Relaxed surfaces of SbIr2Zn4Ni3Ge (P3m1)

Miller indices refer to the conventional cell with roughly a = 4.2 Å, c = 10.2 Å. A slab's termination, or an adsorbate's site, needn't be the most stable one. Unless it was free, the lattice is the bulk crystal's, which may come from another functional.

A (0001) slab (1 Ge, 2 Ir, 3 Ni, 1 Sb and 4 Zn atoms), relaxed in r2SCAN with the first 5 atoms held:
11
Lattice="4.1028 0 0 -2.0514 3.5531 0 0 0 22.9995" pbc="T T F"
Sb 0 2.369 6.001
Ir 2.051 1.184 7.126
Zn 0 0 8.055
Ni 0 2.369 8.81
Zn 2.051 1.184 9.66
Ni 0 0 10.48
Zn 0 2.369 11.263
Ni 2.051 1.184 12.12
Zn 0 0 12.904
Ir 0 2.369 13.836
Ge 2.051 1.184 14.621

A (0001) slab with H added as an adsorbate (3 Ge, 1 H, 6 Ir, 9 Ni, 3 Sb and 12 Zn atoms), relaxed in r2SCAN with the first 15 atoms held:
34
Lattice="0 7.1063 0 -6.1542 3.5531 0 0 0 22.9995" pbc="T T F"
Sb -4.103 2.369 6.001
Sb 0 2.369 6.001
Sb -2.051 5.922 6.001
Ir -2.051 1.184 7.126
Ir -4.103 4.738 7.126
Ir 0 4.738 7.126
Zn 0 0 8.055
Zn -2.051 3.553 8.055
Zn -4.103 7.106 8.055
Ni -4.103 2.369 8.81
Ni 0 2.369 8.81
Ni -2.051 5.922 8.81
Zn -2.051 1.184 9.66
Zn -4.103 4.738 9.66
Zn 0 4.738 9.66
Ni -2.051 3.559 10.478
Ni -4.098 7.104 10.478
Ni -0.005 7.104 10.478
Zn -4.103 2.369 11.252
Zn 0 2.369 11.252
Zn -2.051 5.922 11.278
Ni -2.051 1.184 12.123
Ni -4.102 4.738 12.123
Ni -0.001 4.738 12.123
Zn -2.051 3.593 12.893
Zn -4.069 7.087 12.893
Zn -0.034 7.087 12.893
Ir -4.103 2.369 13.828
Ir 0 2.369 13.828
Ir -2.051 5.922 14.045
Ge -2.051 1.258 14.599
Ge -4.166 4.701 14.599
Ge -6.091 8.254 14.599
H -2.051 5.922 15.64

A (0001) slab with H added as an adsorbate (3 Ge, 1 H, 6 Ir, 9 Ni, 3 Sb and 12 Zn atoms), relaxed in r2SCAN with the first 18 atoms held:
34
Lattice="0 7.1063 0 -6.1542 3.5531 0 0 0 22.9995" pbc="T T F"
Ge -2.051 1.184 5.866
Ge -4.103 4.738 5.866
Ge 0 4.738 5.866
Ir -4.103 2.369 6.646
Ir 0 2.369 6.646
Ir -2.051 5.922 6.646
Zn 0 0 7.598
Zn -2.051 3.553 7.598
Zn -4.103 7.106 7.598
Ni -2.051 1.184 8.372
Ni -4.103 4.738 8.372
Ni 0 4.738 8.372
Zn -4.103 2.369 9.205
Zn 0 2.369 9.205
Zn -2.051 5.922 9.205
Ni 0 0 10.039
Ni -2.051 3.553 10.039
Ni -4.103 7.106 10.039
Zn -4.103 4.738 10.795
Zn 0 4.737 10.795
Zn -2.051 1.184 10.857
Ni -4.107 2.371 11.696
Ni -6.15 5.924 11.696
Ni -2.051 5.918 11.696
Zn -0.046 0.026 12.452
Zn -2.051 3.498 12.451
Zn -4.056 7.133 12.452
Ir -4.102 4.738 13.3
Ir 0 4.737 13.301
Ir -2.05 8.289 13.588
Sb -4.211 2.431 14.529
Sb -2.051 5.796 14.53
Sb -6.045 5.984 14.53
H -2.053 1.189 15.176

A (0001) slab with CO added as an adsorbate (1 C, 3 Ge, 6 Ir, 9 Ni, 1 O, 3 Sb and 12 Zn atoms), relaxed in r2SCAN with the first 15 atoms held:
35
Lattice="0 7.1063 0 -6.1542 3.5531 0 0 0 22.9995" pbc="T T F"
Sb -4.103 2.369 6.001
Sb 0 2.369 6.001
Sb -2.051 5.922 6.001
Ir -2.051 1.184 7.126
Ir -4.103 4.738 7.126
Ir 0 4.738 7.126
Zn 0 0 8.055
Zn -2.051 3.553 8.055
Zn -4.103 7.106 8.055
Ni -4.103 2.369 8.81
Ni 0 2.369 8.81
Ni -2.051 5.922 8.81
Zn -2.051 1.184 9.66
Zn -4.103 4.738 9.66
Zn 0 4.738 9.66
Ni -6.132 3.54 10.481
Ni -2.074 3.54 10.481
Ni -4.103 7.132 10.481
Zn 0 2.369 11.228
Zn -2.052 5.922 11.228
Zn -4.103 2.369 11.339
Ni -2.013 1.163 12.114
Ni -0.038 4.716 12.114
Ni -4.103 4.782 12.114
Zn -6.049 3.493 12.91
Zn -2.157 3.492 12.91
Zn -4.103 7.229 12.91
Ir 0 2.369 13.784
Ir -2.052 5.923 13.784
Ir -4.103 2.369 14.351
Ge -1.911 1.104 14.575
Ge -0.141 4.657 14.574
Ge -4.103 4.901 14.574
C -4.105 2.37 16.186
O -4.106 2.372 17.337

A (0001) slab (3 Ge, 6 Ir, 9 Ni, 3 Sb and 12 Zn atoms), relaxed in r2SCAN with the first 15 atoms held:
33
Lattice="0 7.1063 0 -6.1542 3.5531 0 0 0 22.9995" pbc="T T F"
Sb -4.103 2.369 6.001
Sb 0 2.369 6.001
Sb -2.051 5.922 6.001
Ir -2.051 1.184 7.126
Ir -4.103 4.738 7.126
Ir 0 4.738 7.126
Zn 0 0 8.055
Zn -2.051 3.553 8.055
Zn -4.103 7.106 8.055
Ni -4.103 2.369 8.81
Ni 0 2.369 8.81
Ni -2.051 5.922 8.81
Zn -2.051 1.184 9.66
Zn -4.103 4.738 9.66
Zn 0 4.738 9.66
Ni -0.001 0.001 10.477
Ni -2.05 3.554 10.477
Ni -4.103 7.105 10.477
Zn -4.103 2.369 11.255
Zn 0 2.369 11.257
Zn -2.052 5.922 11.257
Ni -2.052 1.185 12.121
Ni -4.103 4.737 12.121
Ni 0 4.738 12.121
Zn -0.001 0.001 12.893
Zn -2.051 3.554 12.893
Zn -4.103 7.106 12.893
Ir -4.103 2.369 13.83
Ir 0 2.369 13.83
Ir -2.052 5.923 13.83
Ge -2.053 1.186 14.623
Ge -4.103 4.737 14.623
Ge 0 4.738 14.623
